Relaxed surfaces of AsNaSr2Y2S4 (C2/m)

Miller indices refer to the conventional cell with roughly a = 13.9 Å, b = 4.1 Å, c = 10.0 Å, beta = 120.3°. A slab's termination, or an adsorbate's site, needn't be the most stable one. Unless it was free, the lattice is the bulk crystal's, which may come from another functional.

A (31-2) slab (4 As, 4 Na, 16 S, 8 Sr and 8 Y atoms), relaxed in r2SCAN:
40
Lattice="9.122 0 0 0.0465 9.3467 0 0 0 24.5473" pbc="T T F"
As 7.243 5.45 7.648
Sr 6.25 8.321 7.742
S 5.311 1.925 7.787
Sr 8.246 2.613 7.839
S 1.853 3.843 7.83
Na 2.641 0.876 8.03
Y 4.51 4.534 8.041
S 3.478 7.161 8.023
S 9.164 9.078 8.025
Y 0.811 6.36 8.082
Sr 5.288 1.712 10.745
S 4.397 4.627 10.728
Na 1.733 3.533 10.762
Sr 7.303 5.351 10.801
S 0.915 6.514 10.753
Y 3.613 7.35 10.803
As 6.31 8.202 10.763
Y 9.016 9.144 10.792
S 8.206 2.481 10.908
S 2.536 0.577 10.951
S 3.451 7.353 13.639
S 9.122 9.257 13.596
Y 8.045 2.484 13.744
Sr 4.355 4.483 13.747
Y 2.642 0.69 13.755
As 5.348 1.632 13.784
S 1.62 3.32 13.795
S 7.261 5.206 13.819
Na 0.802 6.301 13.785
Sr 6.37 8.122 13.802
S 2.493 0.755 16.522
S 8.18 2.673 16.524
Y 1.725 3.473 16.465
Y 7.148 5.3 16.506
Na 9.016 8.957 16.517
S 0.683 5.99 16.717
Sr 3.412 7.22 16.709
Sr 5.408 1.512 16.806
S 6.346 7.909 16.76
As 4.414 4.384 16.9

A (101) slab (4 As, 4 Na, 16 S, 8 Sr and 8 Y atoms), relaxed in r2SCAN:
40
Lattice="4.1285 0 0 0 20.9957 0 0 0 24.3706" pbc="T T F"
S 0 0.014 7.707
S 0 3.738 7.706
Sr 2.064 6.095 7.694
As 0 8.252 7.831
S 0 12.73 7.826
Na 2.064 18.749 7.821
Sr 2.064 10.408 7.865
Y 2.064 1.833 8.006
S 0 16.378 7.988
Y 2.064 14.544 8.108
Y 0 8.235 10.625
Sr 0 20.645 10.639
Sr 0 4.131 10.71
S 2.064 6.277 10.73
S 2.064 14.625 10.702
S 2.064 18.432 10.691
As 2.064 1.875 10.763
Na 0 12.218 10.786
Y 0 16.553 10.797
S 2.064 10.132 10.869
S 0 8.236 13.501
Y 2.064 1.815 13.574
Na 2.064 6.15 13.585
S 0 12.091 13.641
As 0 16.493 13.608
S 0 3.742 13.668
Y 2.064 10.132 13.746
Sr 2.064 14.237 13.661
Sr 2.064 18.719 13.731
S 0 20.931 13.68
Y 0 3.824 16.263
S 2.064 1.99 16.382
Y 0 16.535 16.365
S 2.064 5.637 16.545
Sr 0 7.96 16.505
As 2.064 10.116 16.539
Na 0 20.615 16.55
Sr 0 12.273 16.677
S 2.064 14.63 16.664
S 2.064 18.354 16.663

A (001) slab (4 As, 4 Na, 16 S, 8 Sr and 8 Y atoms), relaxed in r2SCAN:
40
Lattice="7.2989 0 0 2.3353 7.9199 0 0 0 32.7656" pbc="T T F"
Na 5.397 0.577 7.831
S 7.624 2.001 8.544
S 8.796 6.072 8.535
Y 2.222 3.673 9.543
Y 3.447 7.57 9.613
S 3.521 1.129 9.999
S 4.588 5.085 10.176
Sr 5.987 2.565 10.968
Sr 7.137 6.477 10.976
As 7.283 0.01 12.091
As 8.462 3.955 12.066
Sr 2.507 1.415 13.008
Sr 3.659 5.374 13.033
S 5.016 2.823 13.897
S 6.188 6.786 13.889
Y 6.128 0.347 14.636
Y 7.298 4.303 14.631
S 1.009 1.857 15.563
S 2.166 5.815 15.58
Na 3.619 3.232 16.386
Na 4.79 7.202 16.38
S 5.064 0.656 17.203
S 6.243 4.618 17.186
Y 7.244 2.167 18.13
Y 8.409 6.131 18.134
S 2.22 3.647 18.877
S 3.392 7.611 18.868
Sr 4.749 5.059 19.732
Sr 3.566 1.098 19.758
As 6.089 2.503 20.674
As 7.245 6.478 20.7
Sr 1.272 3.956 21.79
Sr 2.422 7.869 21.798
S 3.82 5.349 22.59
S 2.552 1.385 22.767
Y 4.961 2.863 23.152
Y 6.187 6.76 23.222
S 5.748 0.512 24.222
S 6.911 4.361 24.231
Na 0.676 1.936 24.934

A (201) slab (6 As, 6 Na, 24 S, 12 Sr and 12 Y atoms), relaxed in r2SCAN:
60
Lattice="8.2571 0 0 2.0643 14.9054 0 0 0 27.6346" pbc="T T F"
Na 8.256 3.874 7.867
S 2.023 2.155 8.33
S 6.234 2.154 8.33
Y 4.128 0.485 8.782
Y 8.258 0.401 8.861
S 4.147 13.513 8.887
S 8.239 13.514 8.887
Sr 2.059 11.314 9.345
Sr 6.197 11.32 9.347
As 4.128 9.227 9.736
As 8.257 9.195 9.726
Sr 2.088 7.125 10.07
Sr 6.168 7.127 10.071
S 8.256 4.854 10.434
S 4.129 4.849 10.531
Y 2.088 3.04 11.014
Y 6.169 3.039 11.013
S 4.128 1.11 11.297
S 8.257 1.108 11.346
Na 4.132 13.675 11.854
Na 8.253 13.684 11.854
S 2.06 11.648 12.343
S 6.197 11.644 12.345
Y 8.258 9.743 12.485
Y 4.127 9.753 12.49
S 2.065 7.854 12.972
S 6.192 7.856 12.973
Sr 4.129 5.724 13.394
Sr 8.256 5.725 13.371
As 2.056 3.525 13.817
As 6.201 3.524 13.817
Sr 4.128 1.325 14.241
Sr 8.258 1.325 14.264
S 4.13 14.099 14.662
S 8.256 14.1 14.663
Y 2.063 12.211 15.15
Y 6.194 12.202 15.145
S 4.125 10.31 15.29
S 8.261 10.307 15.291
Na 2.068 8.27 15.781
Na 6.189 8.279 15.781
S 4.129 5.939 16.338
S 8.257 5.941 16.288
Y 2.088 4.01 16.621
Y 6.169 4.009 16.621
S 4.128 2.201 17.104
S 8.258 2.195 17.201
Sr 4.153 14.828 17.564
Sr 8.233 14.829 17.564
As 6.193 12.728 17.899
As 2.064 12.759 17.909
Sr 4.124 10.634 18.288
Sr 8.262 10.641 18.29
S 2.083 8.44 18.748
S 6.174 8.442 18.747
Y 8.256 6.649 18.774
Y 4.129 6.564 18.853
S 2.023 4.895 19.304
S 6.234 4.894 19.304
Na 8.258 3.175 19.767
